Relaxed surfaces of Ta2TcB2 (Pmmn)

Miller indices refer to the conventional cell with roughly a = 3.1 Å, b = 3.2 Å, c = 23.2 Å. A slab's termination, or an adsorbate's site, needn't be the most stable one. Unless it was free, the lattice is the bulk crystal's, which may come from another functional.

A (001) slab (8 B, 8 Ta and 4 Tc atoms), relaxed in RPBE:
20
Lattice="3.1612 0 0 0 3.2762 0 0 0 36.8529" pbc="T T F"
Tc 2.371 2.457 7.603
Ta 0.79 0.819 8.983
B 2.371 2.457 9.863
B 0.79 2.457 10.872
Ta 2.371 0.819 11.646
Tc 0.79 2.457 13.287
Ta 2.371 0.819 14.927
B 0.79 2.457 15.729
B 2.371 2.457 16.74
Ta 0.79 0.819 17.499
Ta 2.371 2.457 19.354
B 0.79 0.819 20.113
B 2.371 0.819 21.124
Ta 0.79 2.457 21.926
Tc 2.371 0.819 23.566
Ta 0.79 2.457 25.207
B 2.371 0.819 25.981
B 0.79 0.819 26.99
Ta 2.371 2.457 27.87
Tc 0.79 0.819 29.25

A (001) slab with N added as an adsorbate (32 B, 1 N, 32 Ta and 16 Tc atoms), relaxed in RPBE with the first 68 atoms held:
81
Lattice="0 6.5524 0 -6.3224 -3.2762 0 0 0 36.8529" pbc="T T F"
Tc -3.952 -0.819 6.353
Tc -3.952 2.457 6.353
Tc -0.79 2.457 6.353
Tc -0.79 5.733 6.353
Ta -5.532 -2.457 7.733
Ta -5.532 0.819 7.733
Ta -2.371 0.819 7.733
Ta -2.371 4.095 7.733
B -3.952 -0.819 8.613
B -3.952 2.457 8.613
B -0.79 2.457 8.613
B -0.79 5.733 8.613
B -5.532 -0.819 9.622
B -2.371 -0.819 9.622
B -5.532 2.457 9.622
B -2.371 2.457 9.622
Ta -3.952 0.819 10.396
Ta -0.79 0.819 10.396
Ta -3.952 4.095 10.396
Ta -0.79 4.095 10.396
Tc -5.532 -0.819 12.037
Tc -2.371 -0.819 12.037
Tc -5.532 2.457 12.037
Tc -2.371 2.457 12.037
Ta -3.952 0.819 13.677
Ta -0.79 0.819 13.677
Ta -3.952 4.095 13.677
Ta -0.79 4.095 13.677
B -5.532 -0.819 14.479
B -2.371 -0.819 14.479
B -5.532 2.457 14.479
B -2.371 2.457 14.479
B -3.952 -0.819 15.49
B -3.952 2.457 15.49
B -0.79 2.457 15.49
B -0.79 5.733 15.49
Ta -5.532 -2.457 16.249
Ta -5.532 0.819 16.249
Ta -2.371 0.819 16.249
Ta -2.371 4.095 16.249
Ta -3.952 -0.819 18.104
Ta -3.952 2.457 18.104
Ta -0.79 2.457 18.104
Ta -0.79 5.733 18.104
B -5.532 -2.457 18.863
B -5.532 0.819 18.863
B -2.371 0.819 18.863
B -2.371 4.095 18.863
B -3.952 0.819 19.874
B -0.79 0.819 19.874
B -3.952 4.095 19.874
B -0.79 4.095 19.874
Ta -5.532 -0.819 20.676
Ta -2.371 -0.819 20.676
Ta -5.532 2.457 20.676
Ta -2.371 2.457 20.676
Tc -3.952 0.819 22.316
Tc -0.79 0.819 22.316
Tc -3.952 4.095 22.316
Tc -0.79 4.095 22.316
Ta -5.532 -0.819 23.957
Ta -2.371 -0.819 23.957
Ta -5.532 2.457 23.957
Ta -2.371 2.457 23.957
B -3.952 0.819 24.731
B -0.79 0.819 24.731
B -3.952 4.095 24.731
B -0.79 4.095 24.731
B -5.538 -2.465 25.752
B -5.538 0.827 25.752
B -2.365 0.827 25.752
B -2.365 4.087 25.752
Ta -3.952 -0.819 26.461
Ta -3.951 2.457 26.626
Ta -0.794 2.457 26.615
Ta -0.786 5.733 26.614
Tc -5.46 -2.338 28.047
Tc -5.461 0.7 28.047
Tc -2.442 0.698 28.048
Tc -2.444 4.217 28.048
N -3.952 -0.816 28.626

A (001) slab with N added as an adsorbate (32 B, 1 N, 32 Ta and 16 Tc atoms), relaxed in RPBE with the first 68 atoms held:
81
Lattice="0 6.5524 0 -6.3224 -3.2762 0 0 0 36.8529" pbc="T T F"
Tc -3.952 -0.819 6.353
Tc -3.952 2.457 6.353
Tc -0.79 2.457 6.353
Tc -0.79 5.733 6.353
Ta -5.532 -2.457 7.733
Ta -5.532 0.819 7.733
Ta -2.371 0.819 7.733
Ta -2.371 4.095 7.733
B -3.952 -0.819 8.613
B -3.952 2.457 8.613
B -0.79 2.457 8.613
B -0.79 5.733 8.613
B -5.532 -0.819 9.622
B -2.371 -0.819 9.622
B -5.532 2.457 9.622
B -2.371 2.457 9.622
Ta -3.952 0.819 10.396
Ta -0.79 0.819 10.396
Ta -3.952 4.095 10.396
Ta -0.79 4.095 10.396
Tc -5.532 -0.819 12.037
Tc -2.371 -0.819 12.037
Tc -5.532 2.457 12.037
Tc -2.371 2.457 12.037
Ta -3.952 0.819 13.677
Ta -0.79 0.819 13.677
Ta -3.952 4.095 13.677
Ta -0.79 4.095 13.677
B -5.532 -0.819 14.479
B -2.371 -0.819 14.479
B -5.532 2.457 14.479
B -2.371 2.457 14.479
B -3.952 -0.819 15.49
B -3.952 2.457 15.49
B -0.79 2.457 15.49
B -0.79 5.733 15.49
Ta -5.532 -2.457 16.249
Ta -5.532 0.819 16.249
Ta -2.371 0.819 16.249
Ta -2.371 4.095 16.249
Ta -3.952 -0.819 18.104
Ta -3.952 2.457 18.104
Ta -0.79 2.457 18.104
Ta -0.79 5.733 18.104
B -5.532 -2.457 18.863
B -5.532 0.819 18.863
B -2.371 0.819 18.863
B -2.371 4.095 18.863
B -3.952 0.819 19.874
B -0.79 0.819 19.874
B -3.952 4.095 19.874
B -0.79 4.095 19.874
Ta -5.532 -0.819 20.676
Ta -2.371 -0.819 20.676
Ta -5.532 2.457 20.676
Ta -2.371 2.457 20.676
Tc -3.952 0.819 22.316
Tc -0.79 0.819 22.316
Tc -3.952 4.095 22.316
Tc -0.79 4.095 22.316
Ta -5.532 -0.819 23.957
Ta -2.371 -0.819 23.957
Ta -5.532 2.457 23.957
Ta -2.371 2.457 23.957
B -3.952 0.819 24.731
B -0.79 0.819 24.731
B -3.952 4.095 24.731
B -0.79 4.095 24.731
B -5.519 -2.457 25.736
B -5.524 0.819 25.732
B -2.384 0.819 25.736
B -2.379 4.095 25.732
Ta -3.952 -0.819 26.62
Ta -3.952 2.457 26.62
Ta -0.79 2.481 26.556
Ta -0.79 5.71 26.556
Tc -5.485 0.819 28.003
Tc -2.419 4.095 28.003
Tc -5.701 -2.457 28.147
Tc -2.202 0.819 28.147
N -0.79 0.819 29.363
